Relaxed structures: amorphous SiO2/HfO2 with an oxide layer of 50% Be and 50% W

Each slab has the added oxide between SiO2 below and HfO2 above. Learned potentials melted, quenched and relaxed it. DFT then relaxed only its middle, for up to 12 steps.

A slab (Be4Hf24O112Si24W4), relaxed in r2SCAN:
168
Lattice="10.5 0 0 0 10.5 0 0 0 29" pbc="T T F"
O 3.533 9.895 5.123
O 1.272 0.677 5.212
O 3.287 2.171 5.179
O 3.229 7.18 5.472
O 9.991 2.781 5.566
Si 2.821 0.724 5.726
O 2.45 4.68 5.689
O 9.232 0.253 5.915
O 5.011 3.895 5.866
Si 0.002 1.269 5.973
O 7.404 2.807 6.022
Si 3.462 3.5 6.085
Si 3.416 8.642 6.153
Si 2.376 6.126 6.383
Si 8.826 3.444 6.493
O 0.836 6.633 6.545
O 8.62 5.064 6.592
Si 6.089 3.212 6.87
O 1.993 8.897 6.949
O 7.237 9.408 7.04
O 4.726 8.61 7.086
Si 8.752 9.887 7.214
O 3.221 0.674 7.332
O 6.768 6.92 7.286
O 9.786 8.64 7.387
O 0.48 1.343 7.532
Si 0.744 7.982 7.476
O 5.498 1.942 7.692
O 3.233 3.182 7.685
Si 7.53 5.58 7.708
Si 6.188 8.374 7.704
O 6.457 4.384 7.921
O 3.021 6.167 7.898
O 9.069 2.975 8.035
Si 3.953 1.817 8.234
O 8.807 0.345 8.534
Si 9.789 1.639 8.592
O 1.12 7.566 9.006
O 8.302 5.738 9.179
Si 2.497 6.72 9.337
O 6.182 8.766 9.287
O 4.08 1.719 9.809
O 6.926 1.786 10.049
O 3.637 7.571 10.045
O 9.685 1.645 10.23
O 2.132 5.414 10.242
Si 5.436 1.699 10.725
Si 8.218 1.086 10.804
Si 8.138 5.43 10.775
Si 6.368 9.405 10.764
O 7.888 9.974 10.938
O 6.524 5.304 10.965
O 5.402 0.147 11.238
Be 4.233 7.922 11.356
O 8.757 4.083 11.455
O 5.276 2.984 11.701
O 8.864 6.609 11.655
Si 2.521 5.281 11.804
O 5.803 8.209 11.757
Si 5.51 4.569 11.991
O 4.15 5.446 11.972
O 8.118 1.678 12.319
O 2.137 3.858 12.395
O 3.314 8.504 12.454
O 1.76 6.436 12.62
Si 8.963 3.01 12.669
O 10.477 2.548 12.774
O 0.037 8.262 13.022
Si 9.205 7.333 13.07
Be 6.325 7.906 13.197
O 6.196 4.744 13.437
Si 1.248 3.166 13.549
O 7.832 8.11 13.485
W 1.91 8.171 13.489
O 8.436 3.613 14.128
O 2.197 2.065 14.191
O 1.899 9.855 14.159
O 9.306 6.433 14.455
O 5.698 7.41 14.504
O 0.631 4.135 14.671
Si 6.963 4.117 14.698
O 4.505 0.897 14.994
O 2.556 7.388 14.957
O 9.655 0.993 15.124
O 6.819 9.605 15.417
Hf 2.49 0.753 15.532
O 6.151 3.046 15.521
Hf 7.579 7.542 15.617
O 7.436 5.339 15.738
Hf 9.79 4.956 15.786
O 9.224 8.775 15.797
O 4.352 5.005 15.93
Hf 4.317 6.894 15.949
W 5.467 10.437 16.161
Be 5.203 3.847 16.438
W 9.861 10.338 16.372
O 4.303 9.162 16.497
O 1.12 10.021 16.574
O 1.32 2.1 16.725
O 0.694 5.809 16.764
O 6.062 7.117 17.105
O 3.533 1.085 17.566
O 8.828 4.24 17.606
O 8.523 7.025 17.6
O 6.208 0.544 17.7
O 8.937 0.393 17.841
O 3.374 7.088 17.846
O 5.699 3.936 17.93
Hf 7.071 5.546 18.045
O 2.8 3.982 18.192
Hf 1.808 5.844 18.348
W 1.902 2.052 18.417
O 0.688 8.209 18.883
O 1.39 0.435 18.997
Be 1.625 9.375 19.17
O 0.619 2.966 19.258
Hf 4.455 0.445 19.418
Hf 7.554 0.488 19.354
Hf 9.468 7.455 19.402
Hf 9.428 3.956 19.507
Hf 4.399 4.091 19.477
O 0.19 5.672 19.514
O 5.617 5.87 19.508
Hf 4.52 7.575 19.492
O 5.6 9.273 19.487
O 5.859 1.683 19.832
O 3.246 2.212 19.925
O 8.179 5.631 19.881
O 8.335 9.142 19.947
O 3.021 9.16 19.883
O 8.401 2.223 19.95
O 3.148 5.731 20.019
O 4.299 0.432 21.61
O 9.551 0.423 21.625
O 4.3 3.93 21.611
O 9.553 3.924 21.627
O 4.301 7.431 21.607
O 9.552 7.427 21.628
O 1.772 0.427 21.806
O 7.024 0.436 21.817
O 1.775 3.93 21.809
O 7.026 3.933 21.816
O 1.772 7.429 21.804
O 7.028 7.434 21.816
Hf 2.892 2.179 22.092
Hf 8.143 2.183 22.111
Hf 2.891 5.682 22.091
Hf 8.143 5.682 22.112
Hf 2.891 9.179 22.089
Hf 8.143 9.185 22.11
Hf 0.31 0.425 23.204
Hf 5.551 0.435 23.199
Hf 0.312 3.926 23.206
Hf 5.553 3.933 23.199
Hf 0.311 7.427 23.206
Hf 5.553 7.434 23.196
O 1.462 2.176 23.623
O 4.261 2.186 23.567
O 6.703 2.186 23.634
O 9.52 2.176 23.58
O 1.458 5.681 23.624
O 4.26 5.687 23.565
O 6.7 5.684 23.628
O 9.515 5.675 23.584
O 1.459 9.174 23.624
O 4.26 9.184 23.563
O 6.7 9.186 23.629
O 9.515 9.183 23.583

A slab (Be4Hf24O112Si24W4), relaxed in r2SCAN:
168
Lattice="10.5 0 0 0 10.5 0 0 0 29" pbc="T T F"
O 6.418 1.572 5.239
O 4.098 6.416 5.241
O 6.151 4.342 5.265
O 1.29 6.825 5.285
O 8.534 3.008 5.412
O 9.166 7.465 5.385
O 7.341 9.453 5.546
O 0.769 2.7 5.811
Si 6.956 3.012 5.809
O 6.619 6.899 5.817
O 4.811 10.078 5.805
O 10.021 4.987 5.874
Si 5.498 5.743 5.873
Si 6.309 0.128 5.999
Si 10.364 6.546 6.015
Si 2.75 7.057 5.98
Si 7.791 7.989 6.099
Si 9.867 3.431 6.22
O 2.774 8.665 6.21
O 2.642 0.963 6.269
Si 3.431 10.082 6.633
Si 2.055 2.389 6.768
O 3.116 3.634 6.788
O 6.863 2.955 7.442
O 5.06 5.32 7.379
O 2.64 6.227 7.373
O 6.517 0.387 7.584
O 10.346 6.828 7.626
Si 3.524 4.917 7.732
O 8.091 8.083 7.707
O 9.66 3.035 7.795
O 3.594 10.123 8.24
O 1.585 2.335 8.326
Si 6.589 1.735 8.469
Si 9.029 7.041 8.546
O 8.13 5.674 8.72
O 5.133 2.016 9.14
Si 0.196 2.781 9.068
O 3.518 4.527 9.272
O 7.663 1.467 9.618
O 1.397 9.459 9.627
Si 2.99 9.846 9.72
O 9.683 7.72 9.848
O 0.288 4.169 9.957
O 10.359 1.647 10.198
O 6.134 4.644 10.224
Si 7.47 5.553 10.249
O 1.762 6.958 10.256
Si 0.663 8.171 10.339
Si 4.531 4.58 10.527
O 3.721 8.589 10.506
O 3.302 0.714 10.55
Si 4.57 1.718 10.638
O 7.019 7.04 10.771
Si 7.375 0.737 11.042
O 7.617 9.633 10.975
O 8.62 4.944 11.234
Si 3.102 7.218 11.156
O 4.249 3.175 11.309
O 4.127 5.971 11.257
O 5.814 1.002 11.412
Si 10.181 4.495 11.446
Si 10.029 1.62 11.821
Si 7.177 8.298 11.783
O 0.417 8.467 11.891
O 8.425 1.428 12.024
O 10.326 3.144 12.343
O 0.504 5.624 12.298
O 5.753 8.736 12.529
O 0.226 0.505 12.721
O 2.591 7.396 12.705
O 8.196 7.906 12.961
Be 0.232 9.524 12.95
O 3.897 0.308 13.304
W 1.007 6.896 13.617
O 6.713 0.548 13.885
W 5.237 9.937 13.862
O 0.153 8.479 14.25
O 9.883 6.008 14.643
O 1.921 6.303 14.918
Hf 8.555 7.597 14.859
O 4.454 8.685 14.976
O 7.558 2.924 15.304
O 2.873 3.01 15.415
O 7.274 6.185 15.427
O 7.178 8.968 15.439
Be 1.415 2.797 15.471
Hf 7.3 1.008 15.742
Be 9.926 4.939 15.726
O 0.937 1.273 15.91
O 5.383 0.449 16.034
O 0.453 3.849 16.029
O 4.987 4.401 16.256
Hf 6.939 4.485 16.319
O 9.109 0.171 16.622
Si 3.638 3.658 16.628
Hf 5.551 8.551 16.608
O 9.765 7.934 16.786
O 9.018 4.907 17.126
W 0.077 0.862 17.374
O 5.322 6.834 17.549
O 6.86 2.068 17.646
O 4.087 2.461 17.745
O 2.596 4.44 17.707
O 9.479 2.344 17.779
O 2.138 7.72 17.821
O 6.762 9.776 17.795
O 4.189 9.522 17.908
Hf 0.303 3.96 18.096
Hf 5.247 0.789 18.163
W 0.28 7.849 18.229
O 0.914 9.88 18.234
O 1.284 2.074 18.451
O 0.388 6.03 18.454
O 6.928 4.796 18.558
Be 8.435 4.938 18.573
Hf 7.998 2.232 19.322
Hf 5.706 6.246 19.325
Hf 2.803 9.226 19.304
Hf 2.904 2.851 19.384
Hf 2.377 6.055 19.422
O 9.441 8.252 19.483
Hf 7.723 9.478 19.475
O 9.204 4.082 19.623
O 9.184 0.667 19.713
O 3.708 0.816 19.745
O 6.553 0.79 19.822
O 4.161 4.602 19.832
O 3.989 7.546 19.84
O 6.77 7.789 19.807
O 1.474 4.264 19.877
O 1.393 7.82 20.041
O 2.827 2.549 21.482
O 8.077 2.549 21.485
O 8.077 6.05 21.484
O 2.827 6.051 21.482
O 2.828 9.549 21.481
O 8.077 9.547 21.484
O 0.104 2.546 21.684
O 5.356 2.548 21.68
O 0.105 6.046 21.682
O 5.356 6.047 21.679
O 0.105 9.546 21.681
O 5.355 9.549 21.678
Hf 4.244 0.799 21.966
Hf 9.494 0.794 21.969
Hf 4.244 4.299 21.965
Hf 9.493 4.295 21.97
Hf 4.243 7.798 21.964
Hf 9.493 7.795 21.969
Hf 1.58 2.546 23.069
Hf 6.829 2.547 23.069
Hf 1.58 6.045 23.069
Hf 6.83 6.047 23.069
Hf 1.581 9.544 23.068
Hf 6.829 9.547 23.068
O 2.877 0.797 23.438
O 8.126 0.796 23.442
O 2.876 4.298 23.437
O 8.125 4.299 23.443
O 2.877 7.798 23.44
O 8.126 7.798 23.444
O 0.435 0.795 23.494
O 5.684 0.798 23.491
O 0.435 4.296 23.497
O 5.684 4.299 23.493
O 0.437 7.796 23.494
O 5.685 7.798 23.491

A slab (Be4Hf24O112Si24W4), relaxed in r2SCAN:
168
Lattice="10.5 0 0 0 10.5 0 0 0 29" pbc="T T F"
O 2.559 4.74 5.195
O 4.433 6.752 5.209
O 5.259 4.156 5.265
O 10.474 4.151 5.532
Si 4.066 5.213 5.643
O 2.59 8.597 5.642
O 5.955 1.586 5.75
O 5.133 9.379 5.705
O 7.864 3.404 5.943
O 10.284 9.016 5.92
Si 4.122 8.143 6.048
Si 6.244 3.152 6.129
Si 1.242 4.993 6.147
O 0.971 6.608 6.178
O 7.634 10.082 6.206
Si 1.165 8.214 6.349
Si 6.064 0.06 6.363
Si 9.262 3.897 6.607
Si 8.955 9.348 6.846
O 3.843 5.244 7.242
O 9.126 5.378 7.249
O 8.441 7.936 7.419
O 4.256 7.725 7.646
O 5.896 3.523 7.675
O 1.379 4.453 7.698
O 9.848 2.943 7.822
O 5.434 0.229 7.863
O 1.408 8.662 7.883
O 6.817 6.023 8.023
Si 8.358 6.497 8.099
O 9.446 10.3 8.06
Si 3.867 6.323 8.436
Si 6.134 4.733 8.737
Si 0.545 3.571 8.796
O 2.536 6.607 9.245
Si 5.796 0.68 9.347
O 7.364 1.097 9.257
Si 1.719 7.999 9.294
O 4.839 5.466 9.428
Si 8.686 0.176 9.487
O 1.407 2.445 9.579
O 8.706 6.386 9.682
O 0.306 7.526 9.834
O 7.047 4.159 9.94
O 0.069 4.652 9.89
O 4.917 1.818 10.085
O 2.484 9.022 10.248
O 5.564 9.836 10.211
Si 10.162 6.144 10.351
O 8.135 9.401 10.376
O 9.629 1.04 10.472
Si 6.679 9.002 11.019
O 6.407 7.46 11.082
Si 1.688 2.151 11.167
Si 7.094 3.993 11.549
O 1.875 0.599 11.589
Si 4.577 2.352 11.597
O 3.057 2.905 11.593
Si 2.211 9.533 11.754
Si 9.48 1.892 11.855
O 8.224 2.882 11.864
O 0.048 6.16 11.919
O 0.393 2.669 12.002
O 5.625 3.489 12.012
Be 6.651 6.711 12.343
O 7.4 5.335 12.405
O 0.971 8.679 12.364
O 3.599 9.321 12.589
O 6.383 9.617 12.572
O 4.706 1.174 12.709
Si 0.408 7.292 13.035
O 9.31 0.842 13.086
Si 4.886 10.139 13.128
O 6.698 7.333 13.761
O 9.577 7.374 13.905
O 1.631 6.856 14.073
Be 6.696 8.851 14.177
O 9.544 4.382 14.437
Hf 8.138 6.05 14.461
O 5.243 9.78 14.681
O 4.292 3.193 14.788
W 8.882 0.491 14.866
O 1.67 2.921 14.895
O 1.954 9.506 14.923
O 7.939 9.466 14.916
Be 3.085 2.258 15.15
O 6.658 4.608 15.204
O 7.825 1.738 15.355
W 0.303 3.865 15.601
W 1.917 7.949 15.596
O 10.376 0.574 15.819
O 3.612 1.074 15.946
W 5.182 4.09 16.04
Be 4.695 10.472 16.013
O 7.948 6.713 16.226
O 3.981 5.388 16.284
O 0.769 5.377 16.363
O 3.398 7.826 16.598
O 0.556 7.949 16.743
O 10.002 2.904 16.851
O 5.231 2.8 17.384
O 5.099 10.349 17.553
O 2.152 2.761 17.764
O 5.801 5.137 17.885
O 2.042 0.111 17.972
O 9.236 0.215 18.038
Hf 0.365 1.288 17.967
O 9.143 5.124 18.043
Hf 3.705 1.414 18.052
Hf 7.476 6.395 18.088
Hf 4.105 6.506 18.179
Hf 0.201 6.485 18.279
O 2.17 5.756 18.36
O 5.935 7.683 18.406
O 8.861 7.656 18.715
O 3.691 8.143 19.343
Hf 5.496 9.416 19.312
O 0.256 2.771 19.431
O 7.388 2.778 19.45
Hf 2.127 4.005 19.428
O 0.645 8.099 19.433
Hf 5.706 3.824 19.512
Hf 9.221 9.443 19.488
O 3.902 2.814 19.614
Hf 9.044 3.847 19.584
Hf 2.125 9.365 19.563
O 3.902 0.175 19.903
O 4.064 5.331 19.908
O 7.316 10.09 19.916
O 0.416 0.141 19.989
O 0.33 5.28 19.991
O 7.357 5.328 19.983
O 2.135 4.149 21.613
O 5.636 4.15 21.614
O 9.137 4.149 21.612
O 2.136 9.398 21.615
O 5.634 9.399 21.615
O 9.138 9.399 21.615
O 2.136 1.424 21.807
O 5.636 1.425 21.809
O 9.133 1.425 21.807
O 2.135 6.676 21.805
O 5.636 6.676 21.808
O 9.135 6.675 21.807
Hf 0.384 0.31 22.097
Hf 3.885 0.309 22.098
Hf 7.385 0.31 22.098
Hf 0.385 5.56 22.095
Hf 3.885 5.561 22.096
Hf 7.385 5.561 22.096
Hf 2.136 2.896 23.196
Hf 5.636 2.896 23.197
Hf 9.135 2.897 23.196
Hf 2.136 8.146 23.197
Hf 5.636 8.146 23.198
Hf 9.137 8.146 23.198
O 0.385 1.749 23.619
O 3.885 1.749 23.622
O 7.385 1.748 23.625
O 0.384 4.19 23.57
O 3.884 4.19 23.57
O 7.387 4.189 23.57
O 0.386 6.998 23.621
O 3.884 6.998 23.622
O 7.386 6.997 23.624
O 0.386 9.44 23.572
O 3.885 9.44 23.573
O 7.385 9.438 23.572

A slab (Be4Hf24O112Si24W4), relaxed in r2SCAN:
168
Lattice="10.5 0 0 0 10.5 0 0 0 29" pbc="T T F"
O 8.712 0.802 5.155
O 3.571 0.845 5.322
O 0.924 1.578 5.27
O 3.072 6.178 5.311
O 9.361 3.34 5.397
O 2.744 3.464 5.411
O 8.337 8.736 5.597
O 6.132 10.405 5.553
Si 9.87 1.815 5.735
O 0.664 5.128 5.718
Si 2.43 1.911 5.839
O 8.807 6.131 5.807
O 4.128 8.732 5.781
Si 7.721 10.218 5.899
Si 2.249 4.91 5.959
Si 9.651 4.77 6.141
Si 4.583 10.281 6.08
Si 3.612 7.319 6.367
Si 8.448 7.494 6.637
O 4.711 6.505 7.245
O 9.931 1.533 7.338
O 7.008 7.413 7.331
O 2.352 7.602 7.377
O 2.51 1.845 7.466
O 7.852 10.403 7.511
O 2.392 4.998 7.584
O 4.439 0.126 7.683
O 9.295 4.494 7.713
O 9.434 7.773 7.915
O 7.606 2.42 8.007
O 6.715 4.896 8.095
Si 6.062 6.389 8.106
Si 8.604 1.15 8.192
Si 2.115 6.365 8.416
Si 3.667 1.329 8.485
Si 7.96 3.932 8.466
O 4.771 2.489 8.861
O 0.676 6.481 9.145
Si 9.955 7.502 9.384
O 5.834 6.836 9.632
O 8.898 0.745 9.698
O 3.064 6.39 9.72
O 3.055 0.647 9.776
O 8.393 3.872 10.029
O 10.337 8.945 10.011
Si 5.223 2.955 10.349
O 8.833 6.787 10.286
O 5.252 4.505 10.584
Si 9.824 10.348 10.658
O 0.645 0.723 10.895
Si 5.57 6.069 11.032
Si 2.215 0.885 11.126
Si 2.808 6.387 11.331
O 5.822 2 11.392
O 0.221 3.287 11.535
Si 9.121 3.577 11.514
O 2.619 2.391 11.569
O 2.168 4.996 11.786
Si 8.463 6.402 11.819
O 1.904 7.632 11.838
O 6.859 6.258 11.948
O 4.319 6.618 11.864
O 8.988 10.033 11.998
O 2.634 10.213 12.146
O 8.306 2.428 12.2
Si 1.643 3.542 12.275
O 9.079 5.011 12.277
Be 6.858 2.32 12.589
O 9.025 7.527 12.792
Si 1.96 8.9 12.832
Si 9.377 9.037 13.22
O 0.489 9.205 13.412
O 4.406 4.363 13.808
O 1.802 3.403 13.873
O 6.417 2.759 13.969
O 3.046 8.655 14.022
O 5.717 10.087 14.257
Be 3 4.461 14.512
O 8.465 9.289 14.526
O 2.499 6.018 14.783
O 3.086 0.974 14.873
W 4.03 9.967 14.893
Be 6.977 9.504 14.989
W 5.3 3.494 15.199
Be 2.322 2.414 15.262
O 10.311 7.018 15.313
O 3.391 3.461 15.753
O 6.082 4.837 16.082
W 1.462 6.601 16.102
Hf 8.599 7.646 16.202
O 6.779 8.626 16.226
O 5.522 1.992 16.308
O 1.192 2.02 16.408
O 4.187 9.246 16.431
O 0.732 5.032 16.634
O 1.551 8.423 16.615
O 9.31 8.756 17.491
O 7.941 6.455 17.649
O 2.543 6.314 17.738
O 7.248 0.215 18.028
O 9.963 0.475 17.998
W 0.612 1.918 18.073
O 10.004 3.406 18.138
O 7.342 3.453 18.115
Hf 6.029 8.998 18.145
O 4.843 3.675 18.23
O 5.203 7.067 18.183
O 4.778 0.109 18.3
Hf 6.001 1.863 18.327
Hf 6.256 5.241 18.258
Hf 0.684 9.082 18.324
O 0.14 6.99 18.573
O 1.807 0.488 18.725
Hf 0.931 5.118 18.674
O 1.904 3.102 18.868
Hf 3.607 6.992 19.513
Hf 8.803 7.053 19.545
O 2.354 8.623 19.451
Hf 8.565 0.093 19.603
O 7.484 8.667 19.556
Hf 8.588 3.489 19.709
Hf 3.617 3.708 19.748
Hf 3.475 10.378 19.736
O 7.554 5.365 19.846
O 7.403 1.776 19.996
O 2.378 5.37 20.039
O 4.507 1.825 20.092
O 10.029 1.805 20.106
O 10.018 5.152 20.141
O 4.896 5.342 20.102
O 4.775 8.786 20.103
O 10.009 8.99 20.093
O 3.608 0.064 21.79
O 8.861 0.058 21.788
O 3.609 3.551 21.781
O 8.864 3.569 21.78
O 3.615 7.04 21.787
O 8.867 7.069 21.779
O 0.887 0.06 21.995
O 6.133 0.061 21.984
O 0.886 3.562 21.982
O 6.138 3.56 21.968
O 0.894 7.063 21.979
O 6.14 7.057 21.97
Hf 5.017 1.812 22.271
Hf 10.275 1.812 22.273
Hf 5.018 5.307 22.265
Hf 10.274 5.315 22.266
Hf 5.026 8.806 22.268
Hf 10.274 8.81 22.278
Hf 2.359 0.058 23.378
Hf 7.605 0.062 23.369
Hf 2.358 3.558 23.369
Hf 7.603 3.564 23.361
Hf 2.357 7.054 23.372
Hf 7.608 7.06 23.361
O 3.648 1.811 23.747
O 8.894 1.818 23.735
O 3.648 5.298 23.741
O 8.895 5.319 23.732
O 3.65 8.802 23.735
O 8.898 8.811 23.744
O 1.207 1.813 23.803
O 6.455 1.817 23.794
O 1.205 5.313 23.799
O 6.453 5.311 23.79
O 1.209 8.805 23.808
O 6.459 8.808 23.792

A slab (Be4Hf24O112Si24W4), relaxed in r2SCAN:
168
Lattice="10.5 0 0 0 10.5 0 0 0 29" pbc="T T F"
O 4.519 5.859 5.105
O 6.736 7.377 5.244
O 4.384 8.617 5.206
O 4.951 3.143 5.439
O 5.227 0.574 5.641
O 8.844 5.83 5.582
Si 5.155 7.275 5.628
O 8.979 3.137 5.781
O 2.621 10.382 5.893
O 0.638 4.596 6.038
Si 4.517 4.554 6.096
Si 4.161 9.939 6.113
Si 8.043 7.101 6.178
O 9.036 8.365 6.24
O 8.569 0.456 6.287
O 1.422 2.11 6.348
Si 9.541 4.578 6.297
Si 5.426 1.963 6.456
Si 8.461 1.982 6.803
O 3.075 4.313 6.789
Si 1.598 0.597 6.929
Si 1.624 3.633 6.903
O 6.899 2.22 7.022
Si 9.264 9.726 7.077
O 0.322 10.137 7.122
O 5.689 4.797 7.202
O 5.017 7.252 7.254
O 7.51 6.721 7.676
O 4.508 1.939 7.81
O 4.37 9.854 7.752
O 9.303 4.631 7.931
Si 6.006 6.187 7.975
O 9.339 2.092 8.184
O 2.257 0.732 8.408
O 1.1 3.578 8.456
O 8.564 9.489 8.544
Si 3.866 0.668 8.594
Si 10.008 3.449 8.816
O 5.66 5.962 9.499
O 4.415 0.649 10.088
Si 8.593 9.313 10.157
O 9.989 3.432 10.442
O 9.555 8.042 10.368
O 7.107 8.985 10.722
O 3.268 2.913 10.848
O 0.242 5.874 10.821
Si 5.103 5.815 11.006
O 9.218 10.48 11.12
O 7.551 2.651 11.178
O 3.499 5.472 11.163
Si 4.056 1.602 11.323
O 5.161 7.337 11.543
Si 10.417 7.301 11.476
Si 0.05 4.486 11.582
Be 6.35 3.257 11.696
Be 8.809 2.883 11.82
O 5.905 4.71 11.793
Si 3.009 4.134 11.901
O 1.272 8.082 11.9
Si 6.17 8.494 11.934
O 1.439 4.073 12.24
O 3.146 0.725 12.331
O 5.277 2.113 12.259
O 5.282 9.688 12.536
Si 9.648 0.352 12.642
O 9.395 4.29 12.691
O 9.571 7.059 12.842
O 9.582 1.942 12.878
O 0.664 10.362 12.994
O 7.032 7.913 13.195
Si 1.394 8.944 13.267
Si 3.998 10.246 13.305
O 3.703 3.835 13.362
O 2.938 9.111 13.733
O 8.738 10.138 13.797
O 2.233 6.332 14.231
W 4.762 2.567 14.279
Si 9.87 7.171 14.434
O 4.57 0.687 14.496
O 6.366 3.086 14.492
O 5.052 6.746 14.541
O 0.595 8.24 14.497
Hf 9.721 3.35 14.616
W 6.774 7.453 14.983
O 9.866 5.734 15.148
O 8.691 8.06 15.216
O 0.992 3.418 15.332
W 3.431 6.636 15.417
O 9.654 1.407 15.5
O 7.29 5.957 15.719
W 9.231 10.203 15.67
O 3.984 2.888 15.845
O 8.456 3.759 16.073
O 6.273 8.617 16.175
Be 8.755 5.34 16.256
O 3.277 8.179 16.317
O 3.35 5.304 16.58
O 0.096 9.59 16.651
Hf 2.223 3.442 16.829
O 7.912 10.27 16.81
O 1.997 1.768 17.766
O 8.784 5.513 17.794
O 6.015 2.49 17.969
Hf 7.594 3.72 18.049
O 5.413 7.342 18.185
O 1.831 7.295 18.285
O 8.896 8.126 18.34
O 1.334 4.309 18.376
Hf 3.674 8.516 18.378
Hf 6.949 8.87 18.398
O 9.258 2.812 18.512
Hf 0.386 8.785 18.576
O 5.098 9.994 18.596
O 2.25 9.789 18.966
Be 0.052 3.714 19.209
O 7.419 0.019 19.458
Hf 5.612 1.324 19.499
O 7.01 5.084 19.493
O 10.44 10.492 19.51
Hf 1.907 1.164 19.616
Hf 8.819 6.408 19.605
O 3.636 5.108 19.686
Hf 1.751 5.874 19.715
Hf 8.959 1.289 19.823
Hf 5.291 6.131 19.81
O 10.325 5.06 20.021
O 3.74 1.927 20.09
O 7.104 7.673 20.138
O 0.353 2.445 20.237
O 7.23 2.441 20.239
O 0.134 7.573 20.188
O 3.779 7.686 20.199
O 1.941 6.445 21.832
O 5.435 6.44 21.836
O 8.933 6.442 21.833
O 1.945 1.189 21.857
O 5.437 1.187 21.858
O 8.932 1.187 21.859
O 1.942 3.715 22.042
O 8.938 3.712 22.047
O 1.944 8.972 22.03
O 5.446 8.97 22.033
O 8.941 8.97 22.031
O 5.437 3.713 22.052
Hf 0.19 2.601 22.339
Hf 3.689 2.597 22.344
Hf 7.186 2.599 22.345
Hf 0.192 7.855 22.31
Hf 3.693 7.853 22.312
Hf 7.192 7.852 22.314
Hf 1.941 5.193 23.421
Hf 5.437 5.193 23.428
Hf 8.939 5.193 23.423
Hf 1.945 10.431 23.434
Hf 5.444 10.431 23.437
Hf 8.942 10.431 23.436
O 0.191 1.226 23.809
O 3.691 1.225 23.818
O 7.186 1.227 23.82
O 0.188 6.485 23.782
O 3.687 6.485 23.789
O 7.186 6.485 23.791
O 0.193 9.283 23.848
O 3.695 9.281 23.848
O 0.191 4.045 23.857
O 3.686 4.043 23.864
O 7.189 4.046 23.863
O 7.196 9.282 23.854
